Relaxed structures from a DFT study of these cases:
- MoO2Cl2 adsorbed on a full inhibitor layer of butanal (bound by butanal → C4H7O* + ½ H2; 3.8 per nm²) on bare Ru(0001)
- the reaction [C4H7O]* + MoO2Cl2 → Cl* + [C4H7O]MoO2Cl* at a full inhibitor layer of butanal (bound by butanal → C4H7O* + ½ H2; 3.8 per nm²) on bare Ru(0001)
- the reaction MoO2Cl2 → MoO2Cl* + Cl* at a full inhibitor layer of butanal (bound by butanal → C4H7O* + ½ H2; 3.8 per nm²) on bare Ru(0001)
- the reaction MoO2Cl2 → MoOCl2* + O* at a full inhibitor layer of butanal (bound by butanal → C4H7O* + ½ H2; 3.8 per nm²) on bare Ru(0001)
- MoO2Cl2 adsorbed on a full inhibitor layer of butanal (bound by butanal → C4H7O* + ½ H2; 3.8 per nm²), less one molecule per cell, on bare Ru(0001)
- the reaction MoO2Cl2 → MoO2Cl* + Cl* at a full inhibitor layer of butanal (bound by butanal → C4H7O* + ½ H2; 3.8 per nm²), less one molecule per cell, on bare Ru(0001)

They can include metastable forms and reference structures, such as a clean host or a free molecule. Learned potentials proposed many of the starting structures, and made any amorphous part.

A slab (C24Cl2H42MoO8Ru100), relaxed in r2SCAN+rVV10 with the first 50 atoms held:
177
Lattice="13.485 0 0 -6.7425 11.6784 0 0 0 27.5" pbc="T T F"
Ru 0 1.557 6
Ru 2.697 1.557 6
Ru 5.394 1.557 6
Ru 8.091 1.557 6
Ru 10.788 1.557 6
Ru -1.349 3.893 6
Ru 1.348 3.893 6
Ru 4.045 3.893 6
Ru 6.742 3.893 6
Ru 9.439 3.893 6
Ru -2.697 6.229 6
Ru 0 6.229 6
Ru 2.697 6.229 6
Ru 5.394 6.229 6
Ru 8.091 6.229 6
Ru -4.046 8.564 6
Ru -1.349 8.564 6
Ru 1.348 8.564 6
Ru 4.045 8.564 6
Ru 6.742 8.564 6
Ru -5.394 10.9 6
Ru -2.697 10.9 6
Ru 0 10.9 6
Ru 2.697 10.9 6
Ru 5.394 10.9 6
Ru 1.348 0.779 8.126
Ru 4.045 0.779 8.126
Ru 6.742 0.779 8.126
Ru 9.439 0.779 8.126
Ru 12.136 0.779 8.126
Ru 0 3.114 8.126
Ru 2.697 3.114 8.126
Ru 5.394 3.114 8.126
Ru 8.091 3.114 8.126
Ru 10.788 3.114 8.126
Ru -1.349 5.45 8.126
Ru 1.348 5.45 8.126
Ru 4.045 5.45 8.126
Ru 6.742 5.45 8.126
Ru 9.439 5.45 8.126
Ru -2.697 7.786 8.126
Ru 0 7.786 8.126
Ru 2.697 7.786 8.126
Ru 5.394 7.786 8.126
Ru 8.091 7.786 8.126
Ru -4.046 10.121 8.126
Ru -1.349 10.121 8.126
Ru 1.348 10.121 8.126
Ru 4.045 10.121 8.126
Ru 6.742 10.121 8.126
Ru 10.805 1.55 10.235
Ru 8.095 1.557 10.242
Ru 4.047 3.888 10.239
Ru 9.437 3.884 10.24
Ru 5.392 6.224 10.243
Ru 8.088 6.239 10.229
Ru -1.352 8.563 10.235
Ru 1.356 8.551 10.25
Ru -5.389 10.901 10.246
Ru -2.691 10.89 10.249
Ru 2.706 10.883 10.237
Ru -0.003 1.558 10.269
Ru 2.698 1.554 10.255
Ru 5.405 1.551 10.25
Ru -1.346 3.878 10.267
Ru 1.341 3.888 10.259
Ru 6.734 3.894 10.271
Ru -2.702 6.236 10.259
Ru 0.012 6.225 10.253
Ru 2.682 6.231 10.254
Ru -4.054 8.561 10.268
Ru 4.026 8.559 10.255
Ru 6.746 8.555 10.25
Ru -0.009 10.911 10.257
Ru 5.375 10.903 10.258
Ru 1.366 0.774 12.28
Ru 6.784 0.782 12.299
Ru 12.12 0.766 12.293
Ru 2.76 3.123 12.285
Ru 5.33 3.118 12.304
Ru 8.142 3.125 12.271
Ru 10.721 3.12 12.312
Ru -1.375 5.437 12.266
Ru 1.311 5.43 12.336
Ru 4.027 5.469 12.258
Ru 9.43 5.468 12.269
Ru 0.002 7.772 12.292
Ru 5.383 7.804 12.271
Ru 8.056 7.778 12.341
Ru -4.051 10.118 12.276
Ru -1.325 10.115 12.307
Ru 1.363 10.113 12.263
Ru 4.036 10.148 12.281
Ru 6.749 10.141 12.276
Ru 3.998 0.736 12.388
Ru 9.417 0.723 12.4
Ru -0.029 3.087 12.389
Ru 6.72 5.394 12.377
Ru -2.688 7.76 12.364
Ru 2.725 7.794 12.494
O 4.023 3.042 14.067
O 9.405 2.986 14.078
H 7.331 1.316 14.235
H -0.365 7.871 14.182
C -1.366 8.454 14.156
C 8.321 0.789 14.305
C 7.739 6.035 14.265
O 5.112 7.815 14.341
O -1.267 9.751 14.317
H 2.132 1.207 14.4
C 4.195 1.734 14.379
C 9.446 1.666 14.385
O 1.067 5.143 14.352
H 8.749 5.594 14.408
C 3.799 7.338 14.376
O 7.712 7.388 14.416
C 3.149 0.781 14.454
C 0.846 3.846 14.477
C -0.43 3.242 14.574
C 6.631 5.189 14.557
H -1.251 5.913 14.629
C -2.479 7.649 14.554
Cl 6.949 10.36 14.608
H 12.235 1.25 14.738
H -1.276 3.913 14.701
C 2.764 8.262 14.667
H 1.092 10.414 14.715
H 7.139 3.097 14.812
H 1.713 3.249 14.779
H 5.73 5.729 14.799
H 3.718 6.308 14.752
H 3.156 9.273 14.782
H 5.113 1.522 14.929
H 10.261 1.375 15.047
H -2.935 5.584 15.038
H -3.302 8.184 15.025
C -2.131 6.315 15.162
H -3.958 10.447 15.173
C 1.53 11.279 15.23
H 0.377 1.404 15.319
C -0.58 1.927 15.293
C 6.774 3.935 15.403
H 1.292 6.921 15.456
H 2.554 11.008 15.508
C -3.45 11.365 15.483
H 0.863 8.625 15.59
H -2.398 11.105 15.579
H 5.77 3.664 15.737
C 1.689 7.914 15.665
Mo 6.234 8.173 16.03
H 6.42 0.143 16.217
H 8.723 4.294 16.299
C 0.706 11.564 16.481
C 7.691 4.122 16.612
C -1.776 6.432 16.645
C -1.11 2.101 16.715
H 11.413 2.621 16.715
O 5.213 9.327 16.719
C 2.733 0.153 16.827
H 1.65 0.293 16.782
O 5.753 6.743 16.792
H -0.95 7.132 16.79
H 7.877 0.717 17.046
H 3.188 1.102 17.126
H -1.479 5.463 17.051
C 2.248 7.962 17.09
H 0.671 10.688 17.132
H 12.242 1.131 17.2
H 7.681 3.225 17.235
H 7.367 4.964 17.224
H -2.635 6.796 17.212
H 3.051 7.234 17.223
Cl 8.221 8.537 17.174
H -0.413 2.692 17.314
H 2.661 8.945 17.325
H -3.81 11.093 17.604
H 1.461 7.737 17.814

A slab (C24Cl2H42MoO8Ru100), relaxed in r2SCAN+rVV10 with the first 50 atoms held:
177
Lattice="13.485 0 0 -6.7425 11.6784 0 0 0 27.5" pbc="T T F"
Ru 0 1.557 6
Ru 2.697 1.557 6
Ru 5.394 1.557 6
Ru 8.091 1.557 6
Ru 10.788 1.557 6
Ru -1.349 3.893 6
Ru 1.348 3.893 6
Ru 4.045 3.893 6
Ru 6.742 3.893 6
Ru 9.439 3.893 6
Ru -2.697 6.229 6
Ru 0 6.229 6
Ru 2.697 6.229 6
Ru 5.394 6.229 6
Ru 8.091 6.229 6
Ru -4.046 8.564 6
Ru -1.349 8.564 6
Ru 1.348 8.564 6
Ru 4.045 8.564 6
Ru 6.742 8.564 6
Ru -5.394 10.9 6
Ru -2.697 10.9 6
Ru 0 10.9 6
Ru 2.697 10.9 6
Ru 5.394 10.9 6
Ru 1.348 0.779 8.126
Ru 4.045 0.779 8.126
Ru 6.742 0.779 8.126
Ru 9.439 0.779 8.126
Ru 12.136 0.779 8.126
Ru 0 3.114 8.126
Ru 2.697 3.114 8.126
Ru 5.394 3.114 8.126
Ru 8.091 3.114 8.126
Ru 10.788 3.114 8.126
Ru -1.349 5.45 8.126
Ru 1.348 5.45 8.126
Ru 4.045 5.45 8.126
Ru 6.742 5.45 8.126
Ru 9.439 5.45 8.126
Ru -2.697 7.786 8.126
Ru 0 7.786 8.126
Ru 2.697 7.786 8.126
Ru 5.394 7.786 8.126
Ru 8.091 7.786 8.126
Ru -4.046 10.121 8.126
Ru -1.349 10.121 8.126
Ru 1.348 10.121 8.126
Ru 4.045 10.121 8.126
Ru 6.742 10.121 8.126
Ru 10.806 1.546 10.232
Ru 2.688 1.552 10.247
Ru 5.399 1.557 10.246
Ru 8.087 1.563 10.242
Ru 1.338 3.884 10.244
Ru 4.04 3.887 10.235
Ru 9.427 3.892 10.249
Ru -0.005 6.219 10.235
Ru 8.087 6.233 10.231
Ru -1.36 8.564 10.234
Ru 4.041 8.564 10.234
Ru -2.697 10.889 10.245
Ru 2.704 10.887 10.232
Ru -0.001 1.544 10.261
Ru -1.353 3.879 10.265
Ru 6.728 3.901 10.285
Ru -2.703 6.23 10.285
Ru 2.686 6.235 10.259
Ru 5.398 6.219 10.262
Ru 6.743 8.55 10.256
Ru -4.053 8.557 10.275
Ru 1.349 8.553 10.254
Ru -5.391 10.899 10.256
Ru -0.022 10.911 10.25
Ru 5.377 10.902 10.261
Ru 1.365 0.777 12.296
Ru 6.769 0.782 12.295
Ru 12.134 0.761 12.288
Ru 2.742 3.128 12.274
Ru 5.315 3.123 12.306
Ru 8.14 3.12 12.278
Ru 10.719 3.116 12.308
Ru -1.306 5.429 12.299
Ru 1.281 5.446 12.297
Ru 4.03 5.447 12.265
Ru 9.422 5.465 12.285
Ru -0.007 7.772 12.282
Ru 5.373 7.773 12.288
Ru 8.064 7.78 12.329
Ru -4.051 10.113 12.28
Ru -1.329 10.119 12.304
Ru 1.341 10.124 12.254
Ru 4.041 10.108 12.31
Ru 6.758 10.123 12.303
Ru 3.991 0.749 12.379
Ru 9.389 0.742 12.353
Ru -0.068 3.052 12.392
Ru 6.714 5.418 12.447
Ru -2.694 7.766 12.392
Ru 2.677 7.751 12.376
O 9.327 2.929 14.096
O 3.916 3.067 14.072
O 0.093 5.271 14.098
H 7.287 1.267 14.218
H -0.37 7.807 14.243
C -1.336 8.424 14.172
C 3.923 8.465 14.218
C 8.271 0.718 14.267
C 7.716 5.964 14.279
H 4.931 7.923 14.281
O -1.193 9.734 14.29
O 3.965 9.772 14.311
C 3.069 0.792 14.398
H 2.046 1.228 14.357
C 9.389 1.605 14.371
C 4.103 1.763 14.37
C 0.269 3.961 14.403
C -0.809 3.061 14.517
H 8.695 5.494 14.49
O 7.749 7.359 14.478
H -1.799 3.521 14.564
C 6.557 5.214 14.632
C 2.779 7.684 14.569
C -2.533 7.768 14.594
H 1.054 10.315 14.644
H 6.435 3.06 14.705
H 3.681 5.722 14.712
Cl 6.937 10.137 14.704
H 12.263 0.969 14.867
H 1.234 3.714 14.856
H -2.117 5.658 14.891
H 10.214 1.301 15.014
H 5.001 1.555 14.955
H 5.715 5.822 14.951
H 1.974 8.288 14.987
H -3.247 8.499 14.961
H -4.02 10.455 15.081
H 1.992 5.808 15.162
C 2.937 6.345 15.241
C 1.474 11.188 15.172
H 0.37 1.478 15.342
C -0.672 1.802 15.332
C 6.669 3.893 15.375
C -2.489 6.518 15.449
C -3.512 11.364 15.408
H 2.488 10.908 15.458
H -2.457 11.099 15.475
H 7.711 3.742 15.67
H -3.508 6.277 15.76
H 6.324 0.021 16.104
H 4.711 3.902 16.293
Mo 7.467 8.199 16.297
H -0.587 6.872 16.435
C 0.607 11.46 16.396
C 5.757 3.817 16.593
H 1.609 0.25 16.75
C 3.327 6.491 16.713
C -1.636 6.722 16.702
C 2.694 0.117 16.772
C 12.324 1.996 16.767
H 11.286 2.34 16.788
H 4.327 6.915 16.829
O -4.508 8.701 16.848
H 7.748 0.623 16.97
O 7.217 6.664 16.964
H 0.568 10.586 17.049
H 3.145 1.065 17.078
H 5.885 2.858 17.102
H 3.307 5.528 17.224
H 2.628 7.159 17.222
H 12.387 1.061 17.326
H -0.556 2.748 17.278
H 5.982 4.613 17.302
H -1.979 7.591 17.267
H -1.695 5.847 17.353
H -3.825 11.044 17.529
Cl 5.896 9.323 17.565

A slab (C24Cl2H42MoO8Ru100), relaxed in r2SCAN+rVV10 with the first 50 atoms held:
177
Lattice="13.485 0 0 -6.7425 11.6784 0 0 0 27.5" pbc="T T F"
Ru 0 1.557 6
Ru 2.697 1.557 6
Ru 5.394 1.557 6
Ru 8.091 1.557 6
Ru 10.788 1.557 6
Ru -1.349 3.893 6
Ru 1.348 3.893 6
Ru 4.045 3.893 6
Ru 6.742 3.893 6
Ru 9.439 3.893 6
Ru -2.697 6.229 6
Ru 0 6.229 6
Ru 2.697 6.229 6
Ru 5.394 6.229 6
Ru 8.091 6.229 6
Ru -4.046 8.564 6
Ru -1.349 8.564 6
Ru 1.348 8.564 6
Ru 4.045 8.564 6
Ru 6.742 8.564 6
Ru -5.394 10.9 6
Ru -2.697 10.9 6
Ru 0 10.9 6
Ru 2.697 10.9 6
Ru 5.394 10.9 6
Ru 1.348 0.779 8.126
Ru 4.045 0.779 8.126
Ru 6.742 0.779 8.126
Ru 9.439 0.779 8.126
Ru 12.136 0.779 8.126
Ru 0 3.114 8.126
Ru 2.697 3.114 8.126
Ru 5.394 3.114 8.126
Ru 8.091 3.114 8.126
Ru 10.788 3.114 8.126
Ru -1.349 5.45 8.126
Ru 1.348 5.45 8.126
Ru 4.045 5.45 8.126
Ru 6.742 5.45 8.126
Ru 9.439 5.45 8.126
Ru -2.697 7.786 8.126
Ru 0 7.786 8.126
Ru 2.697 7.786 8.126
Ru 5.394 7.786 8.126
Ru 8.091 7.786 8.126
Ru -4.046 10.121 8.126
Ru -1.349 10.121 8.126
Ru 1.348 10.121 8.126
Ru 4.045 10.121 8.126
Ru 6.742 10.121 8.126
Ru 8.089 1.561 10.244
Ru 10.804 1.555 10.226
Ru 4.043 3.89 10.231
Ru 9.433 3.879 10.248
Ru 0 6.216 10.239
Ru 8.083 6.215 10.212
Ru -1.353 8.57 10.236
Ru 6.732 8.56 10.218
Ru 2.709 10.89 10.248
Ru 5.37 10.906 10.234
Ru 2.699 1.541 10.262
Ru -0.001 1.551 10.268
Ru 5.403 1.556 10.271
Ru -1.349 3.873 10.272
Ru 1.339 3.879 10.252
Ru 6.736 3.901 10.295
Ru -2.707 6.234 10.255
Ru 2.683 6.235 10.261
Ru 5.397 6.217 10.266
Ru -4.035 8.575 10.251
Ru 1.36 8.56 10.253
Ru 4.031 8.564 10.252
Ru -5.394 10.894 10.266
Ru -2.689 10.908 10.276
Ru -0.01 10.907 10.253
Ru 8.085 7.759 12.234
Ru 9.409 0.748 12.342
Ru 1.331 0.776 12.298
Ru 6.782 0.775 12.302
Ru 12.151 0.756 12.293
Ru 2.734 3.107 12.28
Ru 5.33 3.142 12.307
Ru 8.145 3.114 12.305
Ru 10.725 3.117 12.315
Ru -1.385 5.437 12.261
Ru 1.3 5.421 12.302
Ru 9.429 5.449 12.267
Ru 4.047 5.463 12.266
Ru -2.663 7.746 12.344
Ru 0.005 7.77 12.27
Ru 5.36 7.799 12.276
Ru -4.05 10.107 12.341
Ru -1.316 10.117 12.319
Ru 1.359 10.128 12.27
Ru 4.08 10.095 12.315
Ru 6.755 10.14 12.29
Ru 4.038 0.767 12.42
Ru -0.02 3.074 12.382
Ru 6.727 5.445 12.433
Ru 2.669 7.76 12.357
O 3.991 3.302 14.04
O 9.35 2.889 14.139
O 8.012 7.544 14.23
H -0.222 7.915 14.175
C -1.26 8.448 14.171
C 8.413 0.62 14.301
O 1.002 5.199 14.303
C 7.819 6.215 14.291
O 2.487 7.744 14.341
O -1.223 9.742 14.329
H 7.392 1.071 14.364
C 9.484 1.565 14.379
C 4.412 2.085 14.411
H -1.157 5.819 14.438
Cl 5.063 9.09 14.421
O -4.117 9.849 14.363
C 0.804 3.907 14.461
H 8.743 5.634 14.488
C -2.337 7.589 14.541
H 1.309 10.15 14.484
C -0.456 3.271 14.555
C 3.606 0.97 14.674
H 2.526 1.133 14.675
H 12.371 1.216 14.737
H -1.331 3.903 14.665
C 6.587 5.627 14.66
H 3.514 5.981 14.689
H 5.418 2.073 14.835
H 1.678 3.325 14.777
Mo 7.641 9.689 14.756
H 5.817 6.353 14.919
H 10.362 1.286 14.962
H -3.175 8.082 15.021
H 2.881 10.703 15.035
C 1.824 10.978 15.023
H 7.255 3.634 15.109
H -2.8 5.549 15.054
C -1.955 6.242 15.078
C 2.979 6.828 15.152
H 0.472 1.541 15.348
C -0.526 1.971 15.292
C 6.603 4.4 15.537
O -6.186 11.149 15.522
H 5.593 3.995 15.578
C 4.118 0.131 15.82
H 5.208 0.096 15.766
H -2.963 10.783 15.759
C 1.27 10.998 16.444
H 0.195 11.176 16.45
C -1.373 6.311 16.491
C 2.855 6.85 16.491
H -0.455 6.902 16.498
C -1.098 2.12 16.699
H 11.383 2.553 16.677
H 3.968 5.068 16.769
Cl 7.264 8.503 16.791
H 8.105 5.097 16.948
H -1.133 5.313 16.863
H 2.309 7.672 16.949
H 1.455 10.042 16.936
H 8.5 0.105 17.026
C 7.071 4.742 16.953
C 3.668 0.765 17.138
H 2.577 0.788 17.201
H 12.341 1.149 17.194
H 4.035 1.792 17.236
H 1.576 4.489 17.188
H -2.091 6.773 17.174
H -0.467 2.78 17.3
H 6.46 5.533 17.39
C 3.339 5.741 17.36
H 7.013 3.862 17.598
H 4.038 0.188 17.988
C 2.182 4.943 17.975
H 3.969 6.135 18.166
H 2.551 4.15 18.63
H 1.528 5.592 18.563

A slab (C24Cl2H42MoO8Ru100), relaxed in r2SCAN+rVV10 with the first 50 atoms held:
177
Lattice="13.485 0 0 -6.7425 11.6784 0 0 0 27.5" pbc="T T F"
Ru 0 1.557 6
Ru 2.697 1.557 6
Ru 5.394 1.557 6
Ru 8.091 1.557 6
Ru 10.788 1.557 6
Ru -1.349 3.893 6
Ru 1.348 3.893 6
Ru 4.045 3.893 6
Ru 6.742 3.893 6
Ru 9.439 3.893 6
Ru -2.697 6.229 6
Ru 0 6.229 6
Ru 2.697 6.229 6
Ru 5.394 6.229 6
Ru 8.091 6.229 6
Ru -4.046 8.564 6
Ru -1.349 8.564 6
Ru 1.348 8.564 6
Ru 4.045 8.564 6
Ru 6.742 8.564 6
Ru -5.394 10.9 6
Ru -2.697 10.9 6
Ru 0 10.9 6
Ru 2.697 10.9 6
Ru 5.394 10.9 6
Ru 1.348 0.779 8.126
Ru 4.045 0.779 8.126
Ru 6.742 0.779 8.126
Ru 9.439 0.779 8.126
Ru 12.136 0.779 8.126
Ru 0 3.114 8.126
Ru 2.697 3.114 8.126
Ru 5.394 3.114 8.126
Ru 8.091 3.114 8.126
Ru 10.788 3.114 8.126
Ru -1.349 5.45 8.126
Ru 1.348 5.45 8.126
Ru 4.045 5.45 8.126
Ru 6.742 5.45 8.126
Ru 9.439 5.45 8.126
Ru -2.697 7.786 8.126
Ru 0 7.786 8.126
Ru 2.697 7.786 8.126
Ru 5.394 7.786 8.126
Ru 8.091 7.786 8.126
Ru -4.046 10.121 8.126
Ru -1.349 10.121 8.126
Ru 1.348 10.121 8.126
Ru 4.045 10.121 8.126
Ru 6.742 10.121 8.126
Ru 8.089 1.561 10.245
Ru 10.804 1.551 10.226
Ru 1.343 3.883 10.249
Ru 4.041 3.887 10.234
Ru 9.43 3.891 10.248
Ru -0.002 6.218 10.237
Ru 8.086 6.232 10.227
Ru 6.739 8.547 10.247
Ru -1.359 8.565 10.237
Ru 4.04 8.563 10.233
Ru -5.392 10.897 10.242
Ru -0.021 10.909 10.25
Ru 2.7 10.888 10.233
Ru 5.366 10.904 10.248
Ru 0 1.548 10.253
Ru 2.691 1.549 10.255
Ru 5.399 1.558 10.257
Ru -1.351 3.879 10.262
Ru 6.731 3.904 10.289
Ru -2.699 6.229 10.284
Ru 2.687 6.236 10.26
Ru 5.4 6.215 10.263
Ru -4.045 8.559 10.272
Ru 1.351 8.554 10.252
Ru -2.7 10.894 10.272
Ru 1.342 0.779 12.272
Ru 6.772 0.776 12.294
Ru 12.134 0.766 12.277
Ru 2.741 3.117 12.288
Ru 5.319 3.129 12.304
Ru 8.144 3.117 12.281
Ru 10.72 3.113 12.305
Ru -1.305 5.425 12.299
Ru 1.284 5.445 12.299
Ru 4.03 5.447 12.266
Ru 9.421 5.463 12.285
Ru 0.001 7.768 12.283
Ru 5.379 7.771 12.294
Ru 8.071 7.773 12.304
Ru -4.089 10.122 12.302
Ru -1.32 10.116 12.309
Ru 1.341 10.126 12.252
Ru 4.055 10.111 12.307
Ru 6.75 10.136 12.267
Ru 9.389 0.737 12.361
Ru 4.009 0.756 12.402
Ru -0.06 3.048 12.393
Ru -2.683 7.759 12.387
Ru 2.685 7.761 12.375
Ru 6.725 5.42 12.473
O 9.378 2.947 14.088
O 4.007 3.16 14.069
O 0.12 5.255 14.109
C 7.796 5.952 14.247
H -0.333 7.778 14.227
H 4.991 7.897 14.244
C -1.298 8.406 14.155
C 3.991 8.47 14.191
C 8.338 0.734 14.314
H 7.358 1.275 14.26
O -1.145 9.713 14.288
O 4.075 9.775 14.311
C 9.457 1.622 14.365
C 4.305 1.892 14.406
C 0.32 3.947 14.404
H 8.78 5.473 14.436
H 2.325 1.169 14.548
C -0.737 3.024 14.534
O 7.863 7.351 14.479
Cl -5.733 10.241 14.455
C 3.375 0.856 14.571
H -1.737 3.458 14.607
C 2.838 7.711 14.564
C -2.497 7.754 14.581
C 6.644 5.224 14.662
H 3.741 5.752 14.701
H 6.637 3.072 14.802
H 1.298 3.712 14.831
H 12.399 0.914 14.875
H 5.273 1.766 14.889
H -2.072 5.649 14.901
H -3.203 8.497 14.944
H 0.952 10.428 14.854
H 10.307 1.327 14.981
H 5.823 5.852 15.004
H 2.053 8.33 14.999
H 2.043 5.828 15.131
C 2.986 6.366 15.226
H 0.51 1.461 15.297
C -0.541 1.758 15.329
C 1.56 11.243 15.268
C -2.452 6.513 15.449
H -3.379 10.523 15.378
H 2.57 10.855 15.4
C 6.787 3.934 15.454
C -3.029 11.518 15.631
H -1.944 11.428 15.701
H 7.82 3.851 15.802
H -3.471 6.262 15.756
H 4.795 3.903 16.301
Mo 7.66 8.181 16.261
H -0.559 6.886 16.44
H 6.697 0.389 16.49
C 5.832 3.86 16.637
C 0.965 11.667 16.611
C 3.359 6.495 16.704
C -1.608 6.733 16.705
C -0.984 1.926 16.782
H 11.452 2.227 16.843
H 4.354 6.924 16.834
H 2.028 0.291 16.926
O -4.397 8.822 16.887
C 3.121 0.269 16.972
Cl 5.876 9.391 17.019
H 8.32 0.766 17.075
O 7.433 6.71 17.058
H 5.974 2.925 17.185
H 3.339 5.524 17.201
H 2.649 7.151 17.214
H 12.622 0.993 17.335
H 3.468 1.267 17.256
H -0.391 2.701 17.275
H 6.006 4.686 17.327
H -1.957 7.606 17.259
H 0.906 10.821 17.298
H -1.665 5.863 17.364
H -3.341 11.244 17.758

A slab (C24H42O6Ru100), relaxed in r2SCAN+rVV10 with the first 50 atoms held:
172
Lattice="13.485 0 0 -6.7425 11.6784 0 0 0 25" pbc="T T F"
Ru 0 1.557 6
Ru 2.697 1.557 6
Ru 5.394 1.557 6
Ru 8.091 1.557 6
Ru 10.788 1.557 6
Ru -1.349 3.893 6
Ru 1.348 3.893 6
Ru 4.045 3.893 6
Ru 6.742 3.893 6
Ru 9.439 3.893 6
Ru -2.697 6.229 6
Ru 0 6.229 6
Ru 2.697 6.229 6
Ru 5.394 6.229 6
Ru 8.091 6.229 6
Ru -4.046 8.564 6
Ru -1.349 8.564 6
Ru 1.348 8.564 6
Ru 4.045 8.564 6
Ru 6.742 8.564 6
Ru -5.394 10.9 6
Ru -2.697 10.9 6
Ru 0 10.9 6
Ru 2.697 10.9 6
Ru 5.394 10.9 6
Ru 1.348 0.779 8.126
Ru 4.045 0.779 8.126
Ru 6.742 0.779 8.126
Ru 9.439 0.779 8.126
Ru 12.136 0.779 8.126
Ru 0 3.114 8.126
Ru 2.697 3.114 8.126
Ru 5.394 3.114 8.126
Ru 8.091 3.114 8.126
Ru 10.788 3.114 8.126
Ru -1.349 5.45 8.126
Ru 1.348 5.45 8.126
Ru 4.045 5.45 8.126
Ru 6.742 5.45 8.126
Ru 9.439 5.45 8.126
Ru -2.697 7.786 8.126
Ru 0 7.786 8.126
Ru 2.697 7.786 8.126
Ru 5.394 7.786 8.126
Ru 8.091 7.786 8.126
Ru -4.046 10.121 8.126
Ru -1.349 10.121 8.126
Ru 1.348 10.121 8.126
Ru 4.045 10.121 8.126
Ru 6.742 10.121 8.126
Ru 2.694 1.556 10.238
Ru 10.8 1.555 10.223
Ru 1.351 3.882 10.247
Ru 4.047 3.897 10.241
Ru 9.414 3.886 10.25
Ru -0.012 6.23 10.228
Ru 8.093 6.227 10.236
Ru -1.358 8.558 10.241
Ru 1.352 8.557 10.222
Ru 6.733 8.553 10.227
Ru -2.703 10.899 10.248
Ru 0 1.557 10.252
Ru 5.394 1.553 10.258
Ru 8.09 1.552 10.262
Ru -1.345 3.882 10.263
Ru 6.751 3.891 10.281
Ru -2.705 6.222 10.263
Ru 2.71 6.22 10.272
Ru 5.393 6.222 10.263
Ru -4.049 8.567 10.264
Ru 4.045 8.556 10.27
Ru -5.387 10.897 10.265
Ru -0.008 10.905 10.261
Ru 2.693 10.9 10.255
Ru 5.378 10.902 10.252
Ru 1.329 0.743 12.287
Ru 12.166 0.743 12.283
Ru 6.748 0.761 12.291
Ru 2.696 3.102 12.304
Ru 5.392 3.108 12.286
Ru 8.132 3.089 12.342
Ru 10.714 3.131 12.284
Ru -1.31 5.446 12.292
Ru 9.434 5.445 12.274
Ru 1.289 5.451 12.293
Ru 4.038 5.475 12.294
Ru 0.039 7.802 12.257
Ru 2.684 7.781 12.307
Ru 5.415 7.797 12.333
Ru 8.016 7.83 12.302
Ru -1.41 10.098 12.319
Ru 1.347 10.087 12.284
Ru 4.071 10.127 12.289
Ru -4.077 10.151 12.295
Ru 6.725 10.159 12.274
Ru 9.446 0.73 12.376
Ru 4.073 0.775 12.372
Ru -0.037 3.083 12.383
Ru 6.719 5.425 12.414
Ru -2.747 7.733 12.365
O 1.415 8.422 13.915
O 0.019 5.488 14.078
O 6.713 7.826 14.089
C 4.055 2.276 14.203
H 4.981 2.953 14.195
O 9.568 2.999 14.152
O -1.841 9.711 14.304
C 10.014 1.747 14.362
O 2.924 2.904 14.351
C 0.393 4.242 14.416
C 7.078 6.571 14.395
C -1.891 8.387 14.376
C 9.232 0.596 14.579
C 4.341 0.926 14.556
H 6.406 1.391 14.591
C -0.499 3.168 14.575
C 6.216 5.471 14.594
C -3.086 7.653 14.565
H -0.951 7.87 14.612
H 11.061 1.681 14.664
H -1.545 3.466 14.661
H 5.15 5.704 14.692
H 8.191 0.744 14.839
H 1.404 4.16 14.807
H 9.838 5.553 14.77
H 8.078 6.492 14.818
H -3.97 8.251 14.791
H 4.218 11.059 14.906
H -0.684 11.354 14.897
H 3.53 0.373 15.029
H 2.707 10.175 14.984
C 5.722 0.688 15.109
H -0.545 1.08 15.129
H -1.984 5.919 15.138
C -2.999 6.307 15.25
C 1.416 8.003 15.209
H 1.011 1.851 15.311
H 6.381 3.431 15.318
H 1.881 7.031 15.349
C 3.179 11.118 15.265
C -0.062 2.012 15.448
H 7.838 4.36 15.436
C 6.751 4.428 15.554
H 0.399 9.656 15.949
C 0.855 8.7 16.198
C 5.794 0.948 16.614
C -3.358 6.397 16.733
C 3.169 11.253 16.787
H 5.411 1.939 16.868
C -0.377 2.284 16.918
H 9.118 6.794 16.876
H 6.822 0.878 16.979
C 6.39 4.777 16.997
H 5.194 0.207 17.148
H 10.418 0.491 17.103
H 12.042 2.481 17.06
H 5.305 4.813 17.13
H 10.174 5.414 17.207
H 2.145 11.286 17.167
H 0.17 3.16 17.274
H 6.789 5.755 17.275
H 0.736 6.1 17.264
H -2.665 7.064 17.251
H 3.672 10.403 17.255
H -0.104 1.433 17.546
H 2.338 6.741 17.639
C 0.762 8.239 17.617
H 6.79 4.035 17.692
C 1.275 6.829 17.875
H -0.289 8.306 17.929
H 1.293 8.95 18.263
H 1.143 6.558 18.923
